Relaxed crystal structures

Co3Ni2Al3 (P4/mmm), relaxed in r2SCAN:
{"group": "P4/mmm", "cell": {"a": 2.868, "c": 11.275}, "sites": [["Al", "1a", 0, 0, 0], ["Ni", "2h", 0.5, 0.5, 0.1248], ["Al", "2g", 0, 0, 0.252], ["Co", "2h", 0.5, 0.5, 0.3815], ["Co", "1b", 0, 0, 0.5]]}

Co3Ni2Cu (P4/mmm), relaxed in r2SCAN:
{"group": "P4/mmm", "cell": {"a": 2.484, "c": 10.476}, "sites": [["Cu", "1a", 0, 0, 0], ["Ni", "2h", 0.5, 0.5, 0.1709], ["Co", "2g", 0, 0, 0.3334], ["Co", "1d", 0.5, 0.5, 0.5]]}

CoNiSb (F-43m), relaxed in r2SCAN:
{"group": "F-43m", "cell": {"a": 5.775}, "sites": [["Sb", "4a", 0, 0, 0], ["Co", "4b", 0.5, 0.5, 0.5], ["Ni", "4c", 0.25, 0.25, 0.25]]}

Co4Ni5Al (Cmmm), relaxed in r2SCAN:
{"group": "Cmmm", "cell": {"a": 3.519, "b": 17.525, "c": 3.509}, "sites": [["Al", "2a", 0, 0, 0], ["Ni", "2c", 0.5, 0, 0.5], ["Ni", "4i", 0, 0.3977, 0], ["Ni", "4j", 0, 0.1022, 0.5], ["Co", "4i", 0, 0.2007, 0], ["Co", "4j", 0, 0.2991, 0.5]]}

Co4Ni5Ge (Cmmm), relaxed in r2SCAN:
{"group": "Cmmm", "cell": {"a": 3.52, "b": 17.546, "c": 3.517}, "sites": [["Ge", "2a", 0, 0, 0], ["Ni", "2c", 0.5, 0, 0.5], ["Ni", "4i", 0, 0.3977, 0], ["Ni", "4j", 0, 0.1021, 0.5], ["Co", "4i", 0, 0.2016, 0], ["Co", "4j", 0, 0.2993, 0.5]]}

Co4Ni5Ga (Cmmm), relaxed in r2SCAN:
{"group": "Cmmm", "cell": {"a": 3.525, "b": 17.536, "c": 3.513}, "sites": [["Ga", "2a", 0, 0, 0], ["Ni", "2c", 0.5, 0, 0.5], ["Ni", "4i", 0, 0.3972, 0], ["Ni", "4j", 0, 0.1025, 0.5], ["Co", "4i", 0, 0.2007, 0], ["Co", "4j", 0, 0.2989, 0.5]]}

Co4Ni5Zn (Cmmm), relaxed in r2SCAN:
{"group": "Cmmm", "cell": {"a": 3.521, "b": 17.487, "c": 3.515}, "sites": [["Zn", "2a", 0, 0, 0], ["Ni", "2c", 0.5, 0, 0.5], ["Ni", "4i", 0, 0.3975, 0], ["Ni", "4j", 0, 0.1024, 0.5], ["Co", "4i", 0, 0.1998, 0], ["Co", "4j", 0, 0.2985, 0.5]]}

TiCo4Ni5 (Cmmm), relaxed in r2SCAN:
{"group": "Cmmm", "cell": {"a": 3.527, "b": 17.741, "c": 3.52}, "sites": [["Ti", "2a", 0, 0, 0], ["Ni", "2c", 0.5, 0, 0.5], ["Ni", "4i", 0, 0.3973, 0], ["Ni", "4j", 0, 0.1032, 0.5], ["Co", "4i", 0, 0.2031, 0], ["Co", "4j", 0, 0.2997, 0.5]]}

MnCo4Ni5 (Cmmm), relaxed in r2SCAN:
{"group": "Cmmm", "cell": {"a": 3.52, "b": 17.59, "c": 3.521}, "sites": [["Mn", "2a", 0, 0, 0], ["Ni", "2c", 0.5, 0, 0.5], ["Ni", "4i", 0, 0.3971, 0], ["Ni", "4j", 0, 0.1029, 0.5], ["Co", "4i", 0, 0.201, 0], ["Co", "4j", 0, 0.2991, 0.5]]}

FeCo4Ni5 (Cmmm), relaxed in r2SCAN:
{"group": "Cmmm", "cell": {"a": 3.504, "b": 17.522, "c": 3.506}, "sites": [["Fe", "2a", 0, 0, 0], ["Ni", "2c", 0.5, 0, 0.5], ["Ni", "4i", 0, 0.3996, 0], ["Ni", "4j", 0, 0.1005, 0.5], ["Co", "4i", 0, 0.2014, 0], ["Co", "4j", 0, 0.2999, 0.5]]}
